Relaxed structures from a DFT study of the etch step *TiBr + HBr(g) → *TiBr-Br + H (on 1 O) (HBr splitting its H-Br bond; once the site has reacted with 1 HBr) on bare rutile TiO2(110)

They can include metastable forms and reference structures, such as a clean host or a free molecule. Learned potentials proposed many of the starting structures, and made any amorphous part.

A slab (Br2H14O78Ti36), relaxed in r2SCAN+rVV10 with the first 54 atoms held:
130
Lattice="10.9719 0 0 3.3121 10.4601 0 0 0 25" pbc="T T F"
H 0.693 0.504 6
H 3.074 2.247 6
H 5.455 3.991 6
H 7.835 5.734 6
H 10.216 7.477 6
H 12.597 9.221 6
H 6.201 1.511 6.433
O 2.484 1.582 6.391
O 4.865 3.325 6.391
H 8.581 3.255 6.433
H 10.962 4.998 6.433
O 7.245 5.068 6.391
H 2.371 6.741 6.433
O 9.626 6.812 6.391
H 4.751 8.485 6.433
O 12.007 8.555 6.391
H 7.132 10.228 6.433
O 3.415 10.299 6.391
O 6.676 0.872 7.001
O 9.057 2.615 7.001
O 11.438 4.358 7.001
O 2.846 6.102 7.001
O 5.227 7.845 7.001
O 7.608 9.588 7.001
Ti 0 0 8.27
Ti 5.486 0 8.27
O 9.032 0.152 8.27
O 4.321 1.591 8.27
Ti 2.381 1.743 8.27
Ti 7.867 1.743 8.27
O 11.413 1.895 8.27
O 6.701 3.335 8.27
Ti 4.761 3.487 8.27
Ti 10.247 3.487 8.27
O 2.821 3.639 8.27
O 9.082 5.078 8.27
Ti 1.656 5.23 8.27
Ti 7.142 5.23 8.27
O 5.202 5.382 8.27
O 11.463 6.821 8.27
Ti 4.037 6.973 8.27
Ti 9.523 6.973 8.27
O 7.583 7.125 8.27
O 2.871 8.565 8.27
Ti 6.417 8.717 8.27
Ti 11.903 8.717 8.27
O 9.963 8.869 8.27
O 5.252 10.308 8.27
O 6.676 0.872 9.538
O 9.057 2.615 9.538
O 11.438 4.358 9.538
O 2.846 6.102 9.538
O 5.227 7.845 9.538
O 7.608 9.588 9.538
O 2.407 1.731 10.302
O 4.771 3.464 10.296
O 7.166 5.218 10.281
O 9.557 6.972 10.297
O 11.922 8.702 10.305
O 3.334 10.447 10.3
Ti 5.941 4.324 11.403
Ti 8.384 6.117 11.407
O 8.638 0.709 11.542
Ti 1.246 0.886 11.515
O 11.014 2.453 11.538
O 7.122 2.766 11.545
O 2.417 4.187 11.537
Ti 11.447 4.356 11.543
O 9.513 4.517 11.542
O 4.812 5.928 11.525
O 7.189 7.672 11.53
O 9.568 9.422 11.548
Ti 13.113 9.573 11.475
Ti 6.686 0.866 11.592
O 4.755 1.02 11.566
Ti 3.519 2.55 11.597
O 11.882 6.242 11.564
Ti 5.244 7.837 11.596
Ti 10.809 7.889 11.594
O 3.305 7.993 11.561
O 5.675 9.726 11.561
Ti 9.074 2.6 11.675
Ti 2.873 6.077 11.673
Ti 7.632 9.568 11.673
O 0.011 0.005 12.81
O 2.391 1.733 12.839
O 4.785 3.496 12.827
O 7.159 5.22 12.822
O 9.516 6.964 12.828
O 11.92 8.71 12.853
O 6.704 0.865 13.52
O 9.066 2.631 13.533
O 11.453 4.333 13.519
O 2.884 6.048 13.524
O 5.266 7.796 13.519
O 7.631 9.556 13.536
Ti 4.76 3.482 14.614
Ti 7.175 5.195 14.591
Ti 9.544 6.97 14.616
Ti 3.329 10.457 14.586
O 2.903 8.577 14.843
O 9.09 0.129 14.896
O 4.341 1.622 14.91
Ti 7.781 1.665 14.876
O 11.423 1.848 14.901
O 6.699 3.348 14.932
Ti 10.322 3.512 14.875
O 2.88 3.63 14.908
O 9.08 5.081 14.925
Ti 1.637 5.166 14.875
O 11.452 6.798 14.863
Ti 4.163 7.011 14.88
Ti 11.95 8.695 14.949
O 9.983 8.804 14.907
O 5.237 10.307 14.895
O 5.244 5.331 14.952
O 7.632 7.061 14.963
Ti 6.469 8.699 14.993
Ti 8.797 10.422 14.987
Ti 2.405 1.694 15.089
O 6.714 0.846 16.046
O 11.46 4.338 16.018
O 5.23 7.836 16.049
O 9.071 2.598 16.123
O 2.84 6.127 16.116
O 7.623 9.581 16.076
H 2.438 6.686 16.808
H 9.341 2.218 16.965
Br 12.026 8.603 17.418
Br 2.365 1.737 17.474
